Relaxed point defects in Zr4SiC3 (P63/mmc)

Each is one defect in a periodic cell, named by the atoms that it adds and removes. Nearby atoms may have rearranged, and its site needn't be the most stable one. Unless it was free, the lattice is the bulk crystal's, which may come from another functional.

One interstitial He atom (C24HeSi8Zr32), relaxed in r2SCAN with the lattice free:
65
Lattice="3.3567 5.8054 0.0005 3.3512 -5.8022 -0.0015 0.0036 -0.0042 -24.311" pbc="T T T"
C 1.709 -2.913 -24.294
C 0.03 -0.008 -24.287
C 3.386 -0.008 -24.296
C 1.706 2.891 -24.289
Zr 3.383 -3.878 -22.978
Zr 1.708 -0.978 -22.977
Zr 5.061 -0.974 -22.977
Zr 3.387 1.925 -22.973
C 3.384 -1.944 -21.527
C 1.708 0.957 -21.527
C 5.062 0.957 -21.528
C 3.388 3.86 -21.528
Zr 1.707 -2.913 -20.33
Zr 0.032 -0.011 -20.331
Zr 3.386 -0.008 -20.331
Zr 1.712 2.891 -20.329
Si 3.386 -3.879 -18.249
Si 1.708 -0.98 -18.247
Si 5.061 -0.974 -18.248
Si 3.388 1.929 -18.248
Zr 1.707 -2.914 -16.167
Zr 0.032 -0.011 -16.165
Zr 3.386 -0.008 -16.166
Zr 1.711 2.892 -16.166
C 3.385 -1.944 -14.969
C 1.709 0.956 -14.968
C 5.063 0.957 -14.97
C 3.389 3.859 -14.967
Zr 3.384 -3.879 -13.519
Zr 1.708 -0.979 -13.517
Zr 5.061 -0.977 -13.52
Zr 3.386 1.925 -13.525
C 1.71 -2.916 -12.203
C 0.032 -0.01 -12.21
C 3.387 -0.01 -12.2
C 1.708 2.891 -12.205
Zr 3.386 -1.95 -10.877
Zr 1.716 0.964 -10.887
Zr 5.059 0.964 -10.881
Zr 3.381 3.848 -10.887
C 1.696 -0.971 -9.46
C 3.385 1.935 -9.476
C 3.38 -3.867 -9.394
C 5.069 -1.012 -9.434
Zr 0.057 -0.035 -8.297
Zr 3.404 -0.005 -8.278
Zr 1.693 -2.897 -8.219
Zr 1.724 2.88 -8.179
Si 3.389 -1.861 -6.103
Si 1.75 0.245 -6.115
Si 3.708 1.706 -6.108
Si 3.253 4.053 -6.101
He 2.749 -4.632 -5.443
Zr 1.677 -2.88 -3.955
Zr 1.726 2.903 -3.988
Zr 0.057 -0.045 -3.898
Zr 3.375 0.005 -3.909
C 3.373 -3.856 -2.805
C 5.06 -1.001 -2.758
C 1.702 -0.972 -2.722
C 3.376 1.943 -2.704
Zr 3.383 -1.941 -1.302
Zr 1.706 0.968 -1.299
Zr 5.053 0.97 -1.311
Zr 3.378 3.857 -1.293

One C vacancy (C41Si14Zr56), relaxed in r2SCAN:
111
Lattice="8.3692 -2.8992 0 -1.6738 8.6975 0 0 -11.5967 24.2071" pbc="T T T"
C 3.332 -0.002 0
C 6.705 -0.012 -0.002
C 1.668 2.885 0
C 5.027 2.913 0
C -0.009 5.81 0.002
C 3.363 5.801 0
Zr 5.033 -0.975 1.322
Zr 3.336 1.926 1.322
Zr 6.696 1.946 1.321
Zr 1.674 4.832 1.325
Zr 1.74 -1.004 1.376
Zr 0 2.008 1.377
Zr 4.956 4.794 1.375
C 3.33 -1.926 2.743
C 0.001 3.847 2.741
C 3.364 3.877 2.743
C 6.699 -1.936 2.761
C 1.671 0.963 2.761
C 5.02 0.966 2.773
C 6.694 3.87 2.759
Zr 0 -0.001 3.944
Zr 5.01 -2.89 3.978
Zr 3.354 0.005 3.977
Zr 6.688 0.001 3.974
Zr 1.688 2.904 3.977
Zr 5.024 2.889 3.975
Zr -0.004 5.781 3.979
Si 3.35 -3.865 6.054
Si 6.695 -3.853 6.053
Si 1.655 -0.987 6.052
Si 5.024 -0.941 6.06
Si 0.021 1.934 6.054
Si 3.363 1.928 6.06
Si 6.675 1.911 6.061
Zr 6.696 -5.802 8.146
Zr 1.673 -2.906 8.143
Zr 5.021 -2.901 8.143
Zr 0.001 -0.004 8.148
Zr 3.346 -0.005 8.144
Zr 6.699 -0.005 8.146
Zr 1.678 2.896 8.144
C 1.675 -4.833 9.34
C 5.022 -4.832 9.338
C 0.001 -1.934 9.337
C 3.346 -1.935 9.336
C 6.695 -1.936 9.338
C 1.673 0.966 9.338
C 5.02 0.965 9.34
Zr 5.022 -6.766 10.786
Zr 0 -3.868 10.787
Zr 3.348 -3.868 10.786
Zr 6.695 -3.867 10.787
Zr 1.674 -0.969 10.787
Zr 5.021 -0.967 10.786
Zr 0.001 1.931 10.787
C 0 -5.798 12.104
C 3.348 -5.798 12.103
C 6.695 -5.798 12.103
C 1.674 -2.899 12.104
C 5.022 -2.9 12.103
C 0.001 0 12.104
C 3.347 -0.001 12.104
Zr 6.695 -7.73 13.421
Zr 1.674 -4.831 13.421
Zr 5.021 -4.83 13.42
Zr 0 -1.931 13.42
Zr 3.348 -1.931 13.421
Zr 6.696 -1.93 13.42
Zr 1.673 0.968 13.421
C 1.675 -6.763 14.867
C 5.023 -6.764 14.87
C 0 -3.863 14.869
C 3.349 -3.864 14.872
C 6.694 -3.865 14.87
C 1.674 -0.966 14.869
C 5.021 -0.965 14.867
Zr 5.018 -8.695 16.063
Zr -0.003 -5.794 16.061
Zr 3.349 -5.794 16.063
Zr 6.695 -5.795 16.059
Zr 1.674 -2.898 16.064
Zr 5.023 -2.892 16.064
Zr 0 0.003 16.062
Si 0.02 -7.709 18.146
Si 3.332 -7.726 18.147
Si 1.671 -4.857 18.147
Si 6.675 -7.733 18.153
Si 5.04 -4.812 18.155
Si 0 -1.945 18.154
Si 3.346 -1.933 18.153
Zr 6.7 -11.579 20.228
Zr 1.672 -8.687 20.232
Zr 5.007 -8.702 20.23
Zr 0.007 -5.8 20.233
Zr 3.341 -5.803 20.231
Zr 1.685 -2.908 20.229
Zr 6.695 -5.797 20.263
C 0.001 -9.669 21.448
C 1.675 -6.764 21.434
C 5.025 -6.761 21.446
C -0.004 -3.863 21.446
C 3.331 -9.675 21.464
C 6.694 -9.645 21.466
C 3.365 -3.873 21.464
Zr 1.739 -10.593 22.832
Zr 6.695 -7.807 22.831
Zr 4.956 -4.795 22.831
Zr 5.022 -10.63 22.883
Zr -0.001 -7.745 22.886
Zr 3.359 -7.724 22.885
Zr 1.662 -4.824 22.886
